Relaxed crystal structures

V2MoO7 (P4mm), relaxed in r2SCAN+U+rVV10:
{"group": "P4mm", "cell": {"a": 5.502, "c": 4.187}, "sites": [["V", "2c", 0.5, 0, 0], ["Mo", "1a", 0, 0, 0.248], ["O", "1a", 0, 0, 0.6511], ["O", "2c", 0.5, 0, 0.6206], ["O", "4d", 0.2353, 0.2353, 0.1187]]}

V2MoO7 (Fmmm), relaxed in r2SCAN+U+rVV10:
{"group": "Fmmm", "cell": {"a": 3.74, "b": 19.334, "c": 20.283}, "sites": [["V", "8h", 0, 0.1893, 0], ["V", "16m", 0, 0.1879, 0.1795], ["Mo", "4a", 0, 0, 0], ["Mo", "8i", 0, 0, 0.1845], ["O", "4b", 0, 0, 0.5], ["O", "8h", 0, 0.1007, 0], ["O", "8h", 0, 0.2906, 0], ["O", "8i", 0, 0, 0.0992], ["O", "8i", 0, 0, 0.2912], ["O", "16m", 0, 0.1015, 0.1943], ["O", "16m", 0, 0.1916, 0.0994], ["O", "16m", 0, 0.2064, 0.3007]]}

V2MoO7 (Cm), relaxed in r2SCAN+U+rVV10:
{"group": "Cm", "cell": {"a": 19.814, "b": 3.625, "c": 14.047, "beta": 134.79}, "sites": [["V", "2a", 0, 0, 0], ["V", "2a", 0.0209, 0, 0.3813], ["V", "2a", 0.166, 0, 0.9598], ["V", "2a", 0.2008, 0, 0.3694], ["V", "2a", 0.7978, 0, 0.6323], ["V", "2a", 0.8351, 0, 0.0399], ["Mo", "2a", 0.3618, 0, 0.3347], ["Mo", "2a", 0.6357, 0, 0.6557], ["Mo", "2a", 0.9736, 0, 0.6113], ["O", "2a", 0.0806, 0, 0.955], ["O", "2a", 0.0911, 0, 0.5796], ["O", "2a", 0.0929, 0, 0.3634], ["O", "2a", 0.0986, 0, 0.7819], ["O", "2a", 0.1218, 0, 0.2049], ["O", "2a", 0.2635, 0, 0.1683], ["O", "2a", 0.2903, 0, 0.5895], ["O", "2a", 0.2971, 0, 0.0075], ["O", "2a", 0.3117, 0, 0.4111], ["O", "2a", 0.492, 0, 0.3961], ["O", "2a", 0.5005, 0, 0], ["O", "2a", 0.5041, 0, 0.5947], ["O", "2a", 0.6912, 0, 0.5892], ["O", "2a", 0.6991, 0, 0.9808], ["O", "2a", 0.715, 0, 0.4162], ["O", "2a", 0.7328, 0, 0.8215], ["O", "2a", 0.8774, 0, 0.7971], ["O", "2a", 0.8983, 0, 0.2072], ["O", "2a", 0.9056, 0, 0.4116], ["O", "2a", 0.909, 0, 0.6475], ["O", "2a", 0.918, 0, 0.0394]]}

V2MoO7 (P-1), relaxed in r2SCAN+U+rVV10:
{"group": "P-1", "cell": {"a": 5.498, "b": 6.612, "c": 7.794, "alpha": 95.51, "beta": 93.32, "gamma": 102.29}, "sites": [["V", "2i", 0.8086, 0.3138, 0.4065], ["V", "2i", 0.6768, 0.7622, 0.3308], ["Mo", "2i", 0.2309, 0.1978, 0.1048], ["O", "2i", 0.875, 0.6229, 0.4276], ["O", "2i", 0.7818, 0.015, 0.3908], ["O", "2i", 0.6069, 0.3107, 0.5994], ["O", "2i", 0.0124, 0.3195, 0.2074], ["O", "2i", 0.5038, 0.2774, 0.2434], ["O", "2i", 0.6584, 0.7077, 0.1018], ["O", "2i", 0.15, 0.9307, 0.106]]}

V2MoO7 (P-1), relaxed in r2SCAN+U+rVV10:
{"group": "P-1", "cell": {"a": 3.76, "b": 10.174, "c": 10.73, "alpha": 66.18, "beta": 80.07, "gamma": 79.54}, "sites": [["V", "2i", 0.0257, 0.4781, 0.3675], ["V", "2i", 0.1145, 0.1555, 0.6251], ["V", "2i", 0.2951, 0.7949, 0.614], ["Mo", "1a", 0, 0, 0], ["Mo", "2i", 0.1909, 0.6362, 0.9857], ["O", "1d", 0.5, 0, 0], ["O", "2i", 0.0326, 0.3718, 0.5882], ["O", "2i", 0.0535, 0.0996, 0.7953], ["O", "2i", 0.1029, 0.8083, 0.9876], ["O", "2i", 0.1314, 0.5473, 0.1941], ["O", "2i", 0.1716, 0.2535, 0.4065], ["O", "2i", 0.2135, 0.958, 0.6201], ["O", "2i", 0.2523, 0.6916, 0.8032], ["O", "2i", 0.2912, 0.4156, 0.0003], ["O", "2i", 0.3664, 0.8364, 0.4242], ["O", "2i", 0.4011, 0.5622, 0.6189]]}

V2MoO7 (P21/c), relaxed in r2SCAN+U+rVV10:
{"group": "P2_1/n", "cell": {"a": 16.866, "b": 4.676, "c": 5.317, "beta": 89.38}, "sites": [["V", "4e", 0.2508, 0.2789, 0.4989], ["Mo", "4e", 0.0955, 0.2809, 0.1735], ["V", "4e", 0.8936, 0.2282, 0.3352], ["O", "4e", 0.2116, 0.9345, 0.6937], ["O", "4e", 0.7907, 0.9308, 0.8029], ["O", "4e", 0.1441, 0.5778, 1.0032], ["O", "4e", 0.8529, 0.5669, 0.5034], ["O", "4e", 0.0761, 0.9424, 0.4111], ["O", "4e", 0.9236, 0.9354, 0.0874], ["O", "4e", -0.0005, 0.401, 0.2522]]}

V2MoO7 (Cc), relaxed in r2SCAN+U+rVV10:
{"group": "Cc", "cell": {"a": 16.692, "b": 4.71, "c": 5.351, "beta": 89.82}, "sites": [["V", "4a", 0.2508, 0.2532, 0.4989], ["Mo", "4a", 0.0932, 0.2638, 0.1746], ["V", "4a", 0.8908, 0.242, 0.3535], ["O", "4a", 0.2009, 0.9245, 0.7122], ["O", "4a", 0.7819, 0.9342, 0.8235], ["O", "4a", 0.1386, 0.5782, 0.0224], ["O", "4a", 0.847, 0.566, 0.5237], ["O", "4a", 0.0674, 0.9308, 0.4103], ["O", "4a", 0.9166, 0.9423, 0.1024], ["O", "4a", 0.9976, 0.3907, 0.2695]]}

V2MoO7 (P21/c), relaxed in r2SCAN+U+rVV10:
{"group": "P2_1/n", "cell": {"a": 4.584, "b": 4.581, "c": 20.448, "beta": 90.14}, "sites": [["Mo", "4e", -0.0271, -0.0206, 0.1335], ["V", "4e", 0.0185, -0.0074, 0.2856], ["V", "4e", 0.0421, 0.9545, 0.434], ["O", "4e", 0.3132, 0.3154, -0.0018], ["O", "4e", 0.2917, 0.2726, 0.1441], ["O", "4e", 0.6935, 0.6726, 0.1445], ["O", "4e", 0.2999, 0.2639, 0.2846], ["O", "4e", 0.6957, 0.6606, 0.286], ["O", "4e", 0.3034, 0.2668, 0.4188], ["O", "4e", 0.7233, 0.6846, 0.4234]]}

V2MoO7 (P21/c), relaxed in r2SCAN+U+rVV10:
{"group": "P2_1/n", "cell": {"a": 5.416, "b": 16.791, "c": 4.654, "beta": 91.29}, "sites": [["V", "4e", 0.5311, 0.2457, 0.2498], ["Mo", "4e", 0.1819, 0.0991, 0.2823], ["V", "4e", 0.6775, 0.1015, 0.7759], ["O", "4e", 0.72, 0.207, 0.9891], ["O", "4e", 0.2248, 0.2053, 0.0543], ["O", "4e", 0.996, 0.1471, 0.5628], ["O", "4e", 0.4922, 0.1493, 0.4593], ["O", "4e", 0.4388, 0.0744, 0.9628], ["O", "4e", 0.9387, 0.0735, 0.0457], ["O", "4e", 0.2558, 0.0016, 0.4087]]}

V2MoO7 (P21), relaxed in r2SCAN+U+rVV10:
{"group": "P2_1", "cell": {"a": 16.94, "b": 4.674, "c": 5.303, "beta": 89.32}, "sites": [["Mo", "2a", 0.2743, 0.2809, 0.2713], ["Mo", "2a", 0.0838, 0.7149, 0.9181], ["V", "2a", 0.0731, 0.2352, 0.4283], ["V", "2a", 0.2847, 0.7689, 0.7631], ["V", "2a", 0.4298, 0.2756, 0.5881], ["V", "2a", 0.4289, 0.7838, 0.0916], ["O", "2a", 0.3238, 0.574, 0.0988], ["O", "2a", 0.0344, 0.4233, 0.0915], ["O", "2a", 0.0337, 0.5825, 0.5985], ["O", "2a", 0.3255, 0.429, 0.5934], ["O", "2a", 0.2546, 0.9407, 0.5094], ["O", "2a", 0.1002, 0.0652, 0.6875], ["O", "2a", 0.1009, 0.938, 0.1801], ["O", "2a", 0.2552, 0.0608, 0.0118], ["O", "2a", 0.1785, 0.4017, 0.3479], ["O", "2a", 0.1797, 0.5948, 0.8463], ["O", "2a", 0.3893, 0.9328, 0.7918], ["O", "2a", 0.3878, 0.0657, 0.2954], ["O", "2a", 0.4685, 0.4396, 0.9011], ["O", "2a", 0.4689, 0.5618, 0.3984]]}

V2MoO7 (P21), relaxed in r2SCAN+U+rVV10:
{"group": "P2_1", "cell": {"a": 34.756, "b": 4.611, "c": 5.296, "beta": 87.78}, "sites": [["Mo", "2a", -0.012, 0.2403, 0.7483], ["Mo", "2a", 0.1221, 0.7446, 0.1761], ["Mo", "2a", 0.0992, 0.2467, 0.6716], ["Mo", "2a", 0.211, 0.27, 0.5615], ["V", "2a", 0.2201, 0.7559, 0.049], ["V", "2a", 0.29, 0.2601, 0.8597], ["V", "2a", 0.2887, 0.7689, 0.3691], ["V", "2a", 0.3592, 0.2662, 0.1581], ["V", "2a", 0.3595, 0.7631, 0.6596], ["V", "2a", 0.43, 0.2658, 0.4535], ["V", "2a", 0.4294, 0.7668, 0.958], ["V", "2a", 0.5001, 0.2657, 0.7485], ["O", "2a", 0.0148, 0.5521, 0.5512], ["O", "2a", 0.0141, 0.4422, 0.0368], ["O", "2a", 0.0569, 0.8892, 0.2145], ["O", "2a", 0.0543, 0.097, 0.7096], ["O", "2a", 0.0955, 0.4324, 0.3711], ["O", "2a", 0.0963, 0.5443, 0.8867], ["O", "2a", 0.1247, 0.0424, 0.9628], ["O", "2a", 0.1252, 0.9312, 0.4751], ["O", "2a", 0.165, 0.3958, 0.6331], ["O", "2a", 0.1669, 0.5853, 0.1335], ["O", "2a", 0.2033, 0.9335, 0.8015], ["O", "2a", 0.2028, 0.045, 0.3015], ["O", "2a", 0.2372, 0.5578, 0.3763], ["O", "2a", 0.2388, 0.4194, 0.869], ["O", "2a", 0.2697, 0.9228, 0.0641], ["O", "2a", 0.2692, 0.0463, 0.5681], ["O", "2a", 0.3089, 0.4255, 0.1633], ["O", "2a", 0.3093, 0.544, 0.6594], ["O", "2a", 0.3393, 0.9288, 0.3628], ["O", "2a", 0.3392, 0.0438, 0.8651], ["O", "2a", 0.3794, 0.4299, 0.458], ["O", "2a", 0.3799, 0.5426, 0.9546], ["O", "2a", 0.4095, 0.9298, 0.6582], ["O", "2a", 0.4091, 0.042, 0.1618], ["O", "2a", 0.4499, 0.43, 0.7518], ["O", "2a", 0.4501, 0.5417, 0.2486], ["O", "2a", 0.4799, 0.9301, 0.9533], ["O", "2a", 0.4794, 0.0418, 0.4566]]}

V2MoO7 (P-1), relaxed in r2SCAN+U+rVV10:
{"group": "P-1", "cell": {"a": 8.764, "b": 4.671, "c": 5.312, "alpha": 90.79, "beta": 89.59, "gamma": 73.99}, "sites": [["Mo", "2i", 0.1925, 0.1828, 0.1751], ["V", "2i", 0.211, 0.6634, 0.6628], ["V", "1f", 0.5, 0, 0.5], ["V", "1e", 0.5, 0.5, 0], ["O", "2i", 0.4218, 0.7211, 0.6926], ["O", "2i", 0.4202, 0.8543, 0.1935], ["O", "2i", 0.2897, 0.4282, 0.0013], ["O", "2i", 0.2921, 0.2806, 0.4958], ["O", "2i", 0.1527, 0.862, 0.4086], ["O", "2i", 0.1524, 0.9847, 0.9125], ["O", "2i", 0.9992, 0.401, 0.2531]]}

V2MoO7 (P-1), relaxed in HSE06+D3:
{"group": "P-1", "cell": {"a": 5.519, "b": 6.582, "c": 7.836, "alpha": 95.53, "beta": 90.62, "gamma": 101.35}, "sites": [["V", "2i", 0.8237, 0.3139, 0.4042], ["V", "2i", 0.6861, 0.7623, 0.3341], ["Mo", "2i", 0.2776, 0.2087, 0.1086], ["O", "2i", 0.8828, 0.623, 0.4257], ["O", "2i", 0.7912, 0.0106, 0.3868], ["O", "2i", 0.591, 0.3021, 0.5874], ["O", "2i", 0.0469, 0.3167, 0.2133], ["O", "2i", 0.5465, 0.2904, 0.2345], ["O", "2i", 0.6657, 0.7058, 0.1076], ["O", "2i", 0.2035, 0.9468, 0.1014]]}

V2MoO7 (P21), relaxed in HSE06+D3:
{"group": "P2_1", "cell": {"a": 16.873, "b": 4.645, "c": 5.271, "beta": 89.21}, "sites": [["Mo", "2a", 0.2748, 0.2809, 0.2742], ["Mo", "2a", 0.084, 0.7112, 0.9168], ["V", "2a", 0.073, 0.2331, 0.4275], ["V", "2a", 0.2854, 0.7684, 0.7657], ["V", "2a", 0.4303, 0.2768, 0.5884], ["V", "2a", 0.4289, 0.7862, 0.093], ["O", "2a", 0.3243, 0.5708, 0.1008], ["O", "2a", 0.0348, 0.4235, 0.0904], ["O", "2a", 0.0339, 0.5811, 0.5987], ["O", "2a", 0.3263, 0.4272, 0.5944], ["O", "2a", 0.2555, 0.9414, 0.5155], ["O", "2a", 0.0999, 0.0617, 0.6823], ["O", "2a", 0.1007, 0.9378, 0.1738], ["O", "2a", 0.2559, 0.0584, 0.019], ["O", "2a", 0.1798, 0.4002, 0.349], ["O", "2a", 0.1793, 0.5935, 0.8472], ["O", "2a", 0.3902, 0.9321, 0.7948], ["O", "2a", 0.3883, 0.0626, 0.2971], ["O", "2a", 0.4688, 0.4379, 0.8999], ["O", "2a", 0.469, 0.5584, 0.3986]]}

V2MoO7 (P21), relaxed in r2SCAN+U+rVV10:
{"group": "P2_1", "cell": {"a": 33.945, "b": 4.671, "c": 5.296, "beta": 89.29}, "sites": [["Mo", "2a", 0.0419, 0.781, 0.9179], ["Mo", "2a", 0.1369, 0.2133, 0.2761], ["Mo", "2a", 0.2207, 0.7133, 0.1117], ["Mo", "2a", 0.3157, 0.279, 0.4645], ["V", "2a", 0.0364, 0.2612, 0.4278], ["V", "2a", 0.1424, 0.7334, 0.7661], ["V", "2a", 0.2153, 0.2337, 0.6219], ["V", "2a", 0.321, 0.7675, 0.9562], ["V", "2a", 0.3935, 0.2756, 0.7802], ["V", "2a", 0.3928, 0.7814, 0.2845], ["V", "2a", 0.4644, 0.2834, 0.0939], ["V", "2a", 0.464, 0.7799, 0.5978], ["O", "2a", 0.0171, 0.0727, 0.0913], ["O", "2a", 0.0169, 0.9134, 0.5983], ["O", "2a", 0.0502, 0.4309, 0.687], ["O", "2a", 0.0504, 0.5582, 0.1802], ["O", "2a", 0.089, 0.0937, 0.347], ["O", "2a", 0.0898, 0.9007, 0.8469], ["O", "2a", 0.1616, 0.9215, 0.1028], ["O", "2a", 0.162, 0.081, 0.5956], ["O", "2a", 0.1286, 0.5635, 0.507], ["O", "2a", 0.1284, 0.4362, 0.0138], ["O", "2a", 0.1959, 0.4217, 0.2853], ["O", "2a", 0.1957, 0.5811, 0.7921], ["O", "2a", 0.2288, 0.0639, 0.8815], ["O", "2a", 0.2292, 0.9362, 0.3742], ["O", "2a", 0.2679, 0.4002, 0.5415], ["O", "2a", 0.2685, 0.5932, 0.0398], ["O", "2a", 0.3058, 0.9391, 0.7021], ["O", "2a", 0.3061, 0.0597, 0.2043], ["O", "2a", 0.3404, 0.5725, 0.2918], ["O", "2a", 0.3414, 0.4278, 0.7862], ["O", "2a", 0.3731, 0.931, 0.9845], ["O", "2a", 0.3723, 0.0637, 0.488], ["O", "2a", 0.4127, 0.4385, 0.0926], ["O", "2a", 0.4133, 0.559, 0.5895], ["O", "2a", 0.4438, 0.9421, 0.2945], ["O", "2a", 0.4439, 0.0586, 0.7969], ["O", "2a", 0.4845, 0.4426, 0.3976], ["O", "2a", 0.485, 0.5582, 0.8945]]}

V2MoO7 (P-1), relaxed in r2SCAN+U+rVV10:
{"group": "P-1", "cell": {"a": 4.611, "b": 5.325, "c": 17.198, "alpha": 92.53, "beta": 91.38, "gamma": 91.23}, "sites": [["V", "2i", 0.0046, 0.3625, 0.0657], ["V", "2i", 0.0247, 0.8314, 0.5665], ["V", "2i", 0.4695, 0.4589, 0.7915], ["V", "2i", 0.4787, 0.8769, 0.0748], ["Mo", "2i", 0.0118, 0.0481, 0.2327], ["Mo", "2i", 0.4972, 0.6596, 0.4088], ["O", "2i", 0.1516, 0.8985, 0.6765], ["O", "2i", 0.1826, 0.1643, 0.5326], ["O", "2i", 0.1843, 0.6367, 0.8257], ["O", "2i", 0.1941, 0.053, 0.109], ["O", "2i", 0.1895, 0.3527, 0.9699], ["O", "2i", 0.2063, 0.7762, 0.2447], ["O", "2i", 0.2013, 0.4341, 0.3981], ["O", "2i", 0.3056, 0.2768, 0.2442], ["O", "2i", 0.3051, 0.1316, 0.8269], ["O", "2i", 0.3107, 0.6577, 0.5348], ["O", "2i", 0.3041, 0.8508, 0.9673], ["O", "2i", 0.3047, 0.9343, 0.3991], ["O", "2i", 0.3181, 0.5546, 0.1123], ["O", "2i", 0.3399, 0.3916, 0.6821]]}
